Relaxed surfaces of Cu3SnIn5 (P3m1)

Miller indices refer to the conventional cell with roughly a = 4.4 Å, c = 10.9 Å. A slab's termination, or an adsorbate's site, needn't be the most stable one. Unless it was free, the lattice is the bulk crystal's, which may come from another functional.

A (0001) slab (3 Cu, 5 In and 1 Sn atoms), relaxed in r2SCAN with the first 5 atoms held:
9
Lattice="4.4624 0 0 -2.2312 3.8646 0 0 0 23.3991" pbc="T T F"
Sn 0 0 5.925
Cu 2.231 1.288 6.827
In 0 2.576 7.711
In 2.231 1.288 9.582
Cu 0 2.576 10.491
In 0 0 11.461
In 0 2.576 13.247
Cu 0 0 14.154
In 2.231 1.288 15.039

A (0001) slab (3 Cu, 5 In and 1 Sn atoms), relaxed in r2SCAN with the first 5 atoms held:
9
Lattice="4.4624 0 0 -2.2312 3.8646 0 0 0 23.3991" pbc="T T F"
In 2.231 1.288 5.897
Cu 0 0 6.797
In 0 2.576 7.682
In 0 0 9.511
Cu 0 2.576 10.409
In 2.231 1.288 11.323
In 0 2.576 13.188
Cu 2.231 1.288 14.075
Sn 0 0 14.969

A (0001) slab with H added as an adsorbate (9 Cu, 1 H, 15 In and 3 Sn atoms), relaxed in r2SCAN with the first 15 atoms held:
28
Lattice="0 7.7292 0 -6.6937 3.8646 0 0 0 23.3991" pbc="T T F"
Sn 0 0 5.925
Sn -2.231 3.865 5.925
Sn -4.462 7.729 5.925
Cu -2.231 1.288 6.827
Cu -4.462 5.153 6.827
Cu 0 5.153 6.827
In -4.462 2.576 7.711
In 0 2.576 7.711
In -2.231 6.441 7.711
In -2.231 1.288 9.582
In -4.462 5.153 9.582
In 0 5.153 9.582
Cu -4.462 2.576 10.491
Cu 0 2.576 10.491
Cu -2.231 6.441 10.491
In -0.002 0.001 11.444
In -2.225 3.862 11.417
In -4.457 7.725 11.417
In -4.468 2.58 13.226
In -6.648 6.411 13.199
In -2.182 6.416 13.199
Cu -2.167 3.815 14.144
Cu -4.388 7.698 14.144
Cu -6.66 3.845 14.237
In -4.361 5.151 14.977
In -6.641 8.93 14.977
In -2.264 1.307 15.051
H -0.592 0.342 15.664

A (0001) slab with H added as an adsorbate (9 Cu, 1 H, 15 In and 3 Sn atoms), relaxed in r2SCAN with the first 15 atoms held:
28
Lattice="0 7.7292 0 -6.6937 3.8646 0 0 0 23.3991" pbc="T T F"
In -2.231 1.288 5.897
In -4.462 5.153 5.897
In 0 5.153 5.897
Cu 0 0 6.797
Cu -2.231 3.865 6.797
Cu -4.462 7.729 6.797
In -4.462 2.576 7.682
In 0 2.576 7.682
In -2.231 6.441 7.682
In 0 0 9.511
In -2.231 3.865 9.511
In -4.462 7.729 9.511
Cu -4.462 2.576 10.409
Cu 0 2.576 10.409
Cu -2.231 6.441 10.409
In -2.222 1.283 11.274
In -4.471 5.148 11.274
In 0 5.163 11.274
In -4.451 2.57 13.164
In 0 2.591 13.164
In -2.243 6.434 13.164
Cu -2.24 1.294 14.012
Cu 0 5.142 14.013
Cu -4.453 5.158 14.012
Sn 0 0.001 14.798
Sn -2.232 3.864 14.926
Sn -4.462 7.729 14.926
H 0 0.007 16.531
